Relaxed point defects in YNi2In (Pmma)

Each is one defect in a periodic cell, named by the atoms that it adds and removes. Nearby atoms may have rearranged, and its site needn't be the most stable one. Unless it was free, the lattice is the bulk crystal's, which may come from another functional.

One Ni vacancy (In12Ni23Y12), relaxed in r2SCAN:
47
Lattice="5.0628 3.9872 6.9883 5.0628 -3.9872 -6.9883 0 15.9488 6.9883" pbc="T T T"
In 3.79 -2.01 -4.528
In 6.328 2.017 -2.49
Y 3.799 0.004 -1.89
Y 3.801 3.992 -1.883
Ni 1.266 0.007 -0.752
Ni 6.328 0.007 -0.782
Ni 6.328 3.983 -0.764
Ni 2.536 1.995 0.011
Ni 5.062 1.991 -0.006
Ni 7.595 1.991 -0.006
Ni 2.564 5.944 -0.009
Ni 5.071 5.974 0.011
Ni 7.586 5.974 0.011
Ni 5.07 9.973 0.019
Ni 3.814 3.982 0.791
Ni 8.843 3.982 0.791
Ni 3.889 7.977 0.8
Y 1.266 3.955 1.894
Y 6.328 3.995 1.895
Y 6.328 7.988 1.948
Y 6.328 11.95 1.918
In 3.804 1.977 2.461
In 3.767 5.993 2.465
In 8.89 5.993 2.465
In 3.759 9.966 2.473
In 1.266 9.966 4.517
In 6.328 5.99 4.56
In 6.328 10.053 4.632
In 6.328 13.876 4.618
Y 3.795 3.991 5.099
Y 3.793 7.979 5.105
Y 3.825 11.957 5.175
Y 8.832 11.957 5.175
Ni 6.328 7.984 6.236
Ni 1.266 11.953 6.259
Ni 5.058 5.982 6.999
Ni 5.03 9.931 6.98
Ni 2.524 13.96 7.007
Ni 5.034 13.995 6.97
Ni 7.623 13.995 6.97
Ni 3.705 11.964 7.788
Ni 3.775 15.944 7.763
Ni 8.882 15.944 7.763
Y 6.328 11.966 8.487
Y 6.328 15.965 8.864
In 3.835 13.953 9.462
In 6.328 17.922 11.549
